Relaxed crystal structures

MgMo6Se8 (P-1), relaxed in r2SCAN:
{"group": "P-1", "cell": {"a": 6.849, "b": 6.834, "c": 13.67, "alpha": 91.01, "beta": 95.16, "gamma": 96.14}, "sites": [["Mg", "2i", 0.1355, 0.4094, 0.2488], ["Mo", "2i", 0.2316, 0.9056, 0.0208], ["Mo", "2i", 0.2417, 0.908, 0.5236], ["Mo", "2i", 0.4129, 0.0497, 0.8724], ["Mo", "2i", 0.4139, 0.0499, 0.3675], ["Mo", "2i", 0.4608, 0.2616, 0.0411], ["Mo", "2i", 0.4597, 0.2583, 0.5392], ["Se", "2i", 0.1288, 0.2268, 0.4316], ["Se", "2i", 0.1334, 0.2243, 0.937], ["Se", "2i", 0.1974, 0.7236, 0.3585], ["Se", "2i", 0.2025, 0.7066, 0.8605], ["Se", "2i", 0.2739, 0.1036, 0.1808], ["Se", "2i", 0.2857, 0.112, 0.6849], ["Se", "2i", 0.3653, 0.615, 0.115], ["Se", "2i", 0.3785, 0.6151, 0.6172]]}

ThMo6Se8 (R-3), relaxed in r2SCAN:
{"group": "R-3", "cell": {"a": 9.511, "c": 11.955}, "sites": [["Th", "3a", 0, 0, 0], ["Mo", "18f", 0.8312, 0.8476, 0.4079], ["Se", "18f", 0.9564, 0.6613, 0.4149], ["Se", "6c", 0, 0, 0.2397]]}

WMo2Se6 (Cmcm), relaxed in r2SCAN:
{"group": "Cmcm", "cell": {"a": 9.96, "b": 5.75, "c": 13.661}, "sites": [["W", "4c", 0, 0.3332, 0.25], ["Mo", "8g", 0.3333, 0.3332, 0.25], ["Se", "8f", 0, 0.666, 0.1288], ["Se", "16h", 0.3336, 0.6668, 0.1288]]}

SrMo4Re2Se8 (P-1), relaxed in r2SCAN:
{"group": "P-1", "cell": {"a": 6.878, "b": 6.867, "c": 6.868, "alpha": 89.7, "beta": 89.65, "gamma": 89.35}, "sites": [["Sr", "1a", 0, 0, 0], ["Re", "2i", 0.2476, 0.4196, 0.5611], ["Mo", "2i", 0.564, 0.2455, 0.4227], ["Mo", "2i", 0.42, 0.5564, 0.245], ["Se", "2i", 0.3805, 0.1227, 0.7401], ["Se", "2i", 0.7427, 0.3833, 0.1229], ["Se", "2i", 0.1135, 0.7292, 0.3817], ["Se", "2i", 0.2444, 0.2386, 0.2497]]}

LiYMo6Se8 (P1), relaxed in r2SCAN:
{"group": "P1", "cell": {"a": 6.965, "b": 6.852, "c": 7.126, "alpha": 82.3, "beta": 90.09, "gamma": 81.64}, "sites": [["Y", "1a", 0, 0, 0], ["Li", "1a", 0.4669, 0.2371, 0.0952], ["Mo", "1a", 0.436, 0.455, 0.6785], ["Mo", "1a", 0.5241, -0.03, 0.4977], ["Mo", "1a", 0.3986, 0.677, 0.3408], ["Mo", "1a", 0.7373, 0.6136, 0.5407], ["Mo", "1a", 0.2252, 0.804, 0.6366], ["Mo", "1a", 0.5603, 0.7449, 0.8383], ["Se", "1a", 0.3456, 0.0888, 0.8023], ["Se", "1a", 0.6182, 0.3364, 0.3826], ["Se", "1a", 0.1202, 0.5073, 0.4821], ["Se", "1a", 0.7005, 0.8321, 0.2027], ["Se", "1a", 0.253, 0.5987, 0.9808], ["Se", "1a", 0.7652, 0.3912, 0.8729], ["Se", "1a", 0.1967, 0.039, 0.3212], ["Se", "1a", 0.8431, 0.9145, 0.6781]]}

YMo5ReSe8 (P1), relaxed in r2SCAN:
{"group": "P1", "cell": {"a": 6.836, "b": 6.811, "c": 6.844, "alpha": 94.61, "beta": 90.48, "gamma": 89.3}, "sites": [["Y", "1a", 0, 0.955, 0.035], ["Re", "1a", 0.5847, 0.2542, 0.3633], ["Mo", "1a", 0.2679, 0.4349, 0.5022], ["Mo", "1a", 0.4453, 0.5631, 0.1923], ["Mo", "1a", 0.7834, 0.5865, 0.3957], ["Mo", "1a", 0.4674, 0.7724, 0.5402], ["Mo", "1a", 0.6069, 0.4612, 0.7058], ["Se", "1a", 0.4075, 0.1462, 0.671], ["Se", "1a", 0.7714, 0.3683, 0.0667], ["Se", "1a", 0.1434, 0.752, 0.344], ["Se", "1a", 0.6428, 0.8834, 0.2176], ["Se", "1a", 0.2814, 0.6498, 0.8363], ["Se", "1a", 0.9034, 0.2709, 0.5627], ["Se", "1a", 0.2708, 0.2376, 0.1684], ["Se", "1a", 0.7896, 0.7869, 0.7231]]}

Li2CaMo6Se8 (P1), relaxed in r2SCAN:
{"group": "P1", "cell": {"a": 7.247, "b": 6.947, "c": 7.09, "alpha": 95.82, "beta": 96.4, "gamma": 92.08}, "sites": [["Ca", "1a", -0.001, 0.5037, 0.9988], ["Li", "1a", 0.4576, 0.9992, 0.01], ["Li", "1a", -0.0361, 1.032, 0.3645], ["Mo", "1a", 0.2581, 0.4211, 0.5407], ["Mo", "1a", 0.5438, 0.242, 0.4181], ["Mo", "1a", 0.4173, 0.5442, 0.2517], ["Mo", "1a", 0.7459, 0.5736, 0.4607], ["Mo", "1a", 0.4607, 0.7536, 0.5828], ["Mo", "1a", 0.5866, 0.4506, 0.7478], ["Se", "1a", 0.3809, 0.129, 0.6995], ["Se", "1a", 0.6882, 0.3529, 0.1275], ["Se", "1a", 0.1263, 0.7148, 0.3791], ["Se", "1a", 0.6219, 0.8681, 0.2964], ["Se", "1a", 0.3163, 0.6397, 0.8731], ["Se", "1a", 0.8801, 0.28, 0.6241], ["Se", "1a", 0.2207, 0.2144, 0.2056], ["Se", "1a", 0.7804, 0.7796, 0.7887]]}

Na2CaMo6Se8 (P1), relaxed in r2SCAN:
{"group": "P1", "cell": {"a": 7.415, "b": 7.129, "c": 7.194, "alpha": 96.72, "beta": 97.36, "gamma": 90.61}, "sites": [["Ca", "1a", -0.0009, 0.5031, -0.002], ["Na", "1a", 0.4901, -0.0017, -0.0003], ["Na", "1a", 0.9459, 0.0446, 0.3054], ["Mo", "1a", 0.2629, 0.4273, 0.5329], ["Mo", "1a", 0.5455, 0.2513, 0.4189], ["Mo", "1a", 0.4194, 0.549, 0.2558], ["Mo", "1a", 0.7377, 0.5733, 0.4732], ["Mo", "1a", 0.4538, 0.7497, 0.5878], ["Mo", "1a", 0.5805, 0.4516, 0.7488], ["Se", "1a", 0.3801, 0.138, 0.6812], ["Se", "1a", 0.6943, 0.3641, 0.1371], ["Se", "1a", 0.1307, 0.714, 0.3789], ["Se", "1a", 0.6122, 0.8627, 0.3206], ["Se", "1a", 0.3084, 0.634, 0.8676], ["Se", "1a", 0.8695, 0.2836, 0.6297], ["Se", "1a", 0.235, 0.2329, 0.1981], ["Se", "1a", 0.7685, 0.7718, 0.801]]}

Na2Mo3Se4 (P-1), relaxed in r2SCAN:
{"group": "P-1", "cell": {"a": 7.44, "b": 7.116, "c": 7.231, "alpha": 97.67, "beta": 96.79, "gamma": 89.88}, "sites": [["Na", "1c", 0, 0.5, 0], ["Na", "1d", 0.5, 0, 0], ["Na", "2i", 0.9321, 0.0418, 0.2636], ["Mo", "2i", 0.2645, 0.4281, 0.5325], ["Mo", "2i", 0.5473, 0.2503, 0.4128], ["Mo", "2i", 0.4177, 0.5469, 0.255], ["Se", "2i", 0.3907, 0.1405, 0.6817], ["Se", "2i", 0.6965, 0.3662, 0.1331], ["Se", "2i", 0.1297, 0.7163, 0.3823], ["Se", "2i", 0.2386, 0.2301, 0.1981]]}

Na3LiMo6Se8 (P-1), relaxed in r2SCAN:
{"group": "P-1", "cell": {"a": 7.024, "b": 7.05, "c": 7.478, "alpha": 83.02, "beta": 89.83, "gamma": 82.11}, "sites": [["Na", "1a", 0, 0, 0], ["Na", "2i", 0.4631, 0.2517, 0.0709], ["Li", "1f", 0.5, 0, 0.5], ["Mo", "2i", 0.0445, 0.7512, 0.4164], ["Mo", "2i", 0.0744, 0.5342, 0.7338], ["Mo", "2i", 0.2537, 0.4121, 0.4525], ["Se", "2i", 0.1399, 0.1271, 0.3041], ["Se", "2i", 0.2164, 0.6184, 0.1296], ["Se", "2i", 0.2794, 0.1898, 0.7584], ["Se", "2i", 0.3611, 0.6952, 0.605]]}

Na3LiW2Mo4Se8 (P-1), relaxed in r2SCAN:
{"group": "P-1", "cell": {"a": 6.998, "b": 7.063, "c": 7.501, "alpha": 82.91, "beta": 89.88, "gamma": 82.09}, "sites": [["Na", "1a", 0, 0, 0], ["Na", "2i", 0.462, 0.2518, 0.0699], ["Li", "1f", 0.5, 0, 0.5], ["Mo", "2i", 0.0454, 0.7527, 0.4166], ["Mo", "2i", 0.0755, 0.5332, 0.7347], ["W", "2i", 0.252, 0.4128, 0.4529], ["Se", "2i", 0.1407, 0.1283, 0.3031], ["Se", "2i", 0.2182, 0.6188, 0.1311], ["Se", "2i", 0.2812, 0.1878, 0.7572], ["Se", "2i", 0.3641, 0.6944, 0.6059]]}

Na3LiMo6Se8 (P-1), relaxed in r2SCANh:
{"group": "P-1", "cell": {"a": 7.009, "b": 7.037, "c": 7.471, "alpha": 83.01, "beta": 89.85, "gamma": 82.2}, "sites": [["Na", "1a", 0, 0, 0], ["Na", "2i", 0.463, 0.2522, 0.0711], ["Li", "1f", 0.5, 0, 0.5], ["Mo", "2i", 0.0445, 0.7504, 0.4166], ["Mo", "2i", 0.0742, 0.5343, 0.7326], ["Mo", "2i", 0.253, 0.4124, 0.4527], ["Se", "2i", 0.1395, 0.1273, 0.3045], ["Se", "2i", 0.2162, 0.6184, 0.1303], ["Se", "2i", 0.279, 0.1906, 0.7583], ["Se", "2i", 0.3613, 0.6952, 0.6046]]}

Na3LiMo6Se8 (R-3), relaxed in r2SCAN:
{"group": "R-3", "cell": {"a": 10.714, "c": 11.277}, "sites": [["Li", "3a", 0, 0, 0], ["Na", "9d", 0.5, 0, 0.5], ["Mo", "18f", 0.8499, 0.8643, 0.4051], ["Se", "18f", 0.9735, 0.7085, 0.3991], ["Se", "6c", 0, 0, 0.2178]]}

Na3LiMo6Se8 (P-1), relaxed in r2SCAN:
{"group": "P-1", "cell": {"a": 7.229, "b": 7.189, "c": 7.115, "alpha": 97.76, "beta": 96.68, "gamma": 90.34}, "sites": [["Li", "1c", 0, 0.5, 0], ["Na", "1d", 0.5, 0, 0], ["Na", "2i", 0.9345, 0.0331, 0.2571], ["Mo", "2i", 0.2569, 0.4241, 0.5319], ["Mo", "2i", 0.5506, 0.2544, 0.4089], ["Mo", "2i", 0.4163, 0.5472, 0.2511], ["Se", "2i", 0.3921, 0.1391, 0.6784], ["Se", "2i", 0.7079, 0.3722, 0.1276], ["Se", "2i", 0.1188, 0.7102, 0.3806], ["Se", "2i", 0.2331, 0.2339, 0.1881]]}
